Relaxed structures from a DFT study of an ordered monolayer of the sulfonic acid C12H26O3S (R-SO3H → RSO3* + H*, R = dodecyl, H* on a surface anion) on bare α-Al2O3(0001)

They can include metastable forms, forms that only their symmetry keeps from distorting, and reference structures, such as a clean host or a free molecule. Many lattices were held, and may come from another functional. Learned potentials proposed many of the starting structures, and made any amorphous part.

A slab (16 Al, 12 C, 26 H, 27 O and 1 S atoms), relaxed in rev-vdW-DF2 with the first 10 atoms held:
82
Lattice="2.6948 7.7793 0 -4.4914 1.5559 0 0 0 42" pbc="T T F"
Al -4.49 1.556 1
Al -0.897 4.668 1
O -1.574 0.59 1.137
O -3.192 2.625 1.137
O -0.621 3.009 1.137
O -2.472 5.258 1.137
O 0.401 5.737 1.137
O -1.519 7.677 1.137
Al -3.592 4.149 2.002
Al 0.001 7.261 2.002
Al -1.796 2.071 2.303
Al 1.796 5.189 2.297
O -0.209 1.606 3.319
O -2.196 3.66 3.294
O 0.61 4.042 3.274
O -1.123 6.305 3.285
O 1.404 6.786 3.308
O -0.28 8.715 3.317
Al -0.89 4.688 4.158
Al -1.797 9.317 4.221
Al -3.587 4.135 4.618
Al -0.007 7.268 4.65
O -0.631 3.221 5.444
O -1.402 0.499 5.546
O -2.304 5.141 5.456
O 0.197 5.635 5.454
O -3.374 2.478 5.574
O -1.505 7.908 5.562
Al -1.714 2.119 6.379
Al 1.752 5.184 6.467
Al -0.989 4.645 6.739
Al 2.673 7.763 6.882
O 0.547 4.25 7.535
O -1.402 6.137 7.627
O -0.415 1.552 7.728
O -2.136 3.48 7.666
O 1.536 6.652 7.66
Al 0.858 2.698 8.209
O -0.38 8.639 8.17
Al -0.016 6.826 8.346
H -2.417 1.481 8.56
O 0.053 5.791 9.9
O 0.841 3.371 9.976
S 0.458 4.611 10.747
H -1.824 6.844 10.697
C -2.543 6.741 11.523
H 1.251 7.233 11.582
O -0.552 4.311 11.731
H -0.738 8.754 11.877
H -2.194 5.924 12.172
C 1.737 6.507 12.257
H -0.289 1.385 12.663
C -1.428 8.659 12.739
H -2.297 2.974 13.031
H 1.053 6.358 13.113
C 0.185 0.696 13.388
H -0.942 7.966 13.452
C -2.995 2.864 13.881
H 0.809 3.359 13.852
H -0.525 0.607 14.235
H -1.182 4.961 14.214
H -2.508 2.167 14.591
C -3.186 4.222 14.558
C -1.882 4.842 15.063
H -2.595 6.886 15.065
H 0.599 2.557 15.406
H -0.083 6.946 15.405
H -1.387 4.141 15.762
C -2.084 6.189 15.758
H -1.51 8.87 16.205
C -0.787 6.832 16.254
H -1.712 1.195 16.564
H -2.776 6.06 16.612
C -1.003 8.191 16.919
H -0.287 6.147 16.966
C -2.411 1.074 17.413
H -3.151 3.127 17.375
H -1.703 8.074 17.769
C -2.657 2.431 18.073
H 0.791 8.178 18.127
H -1.717 2.9 18.405
H -3.311 2.329 18.955
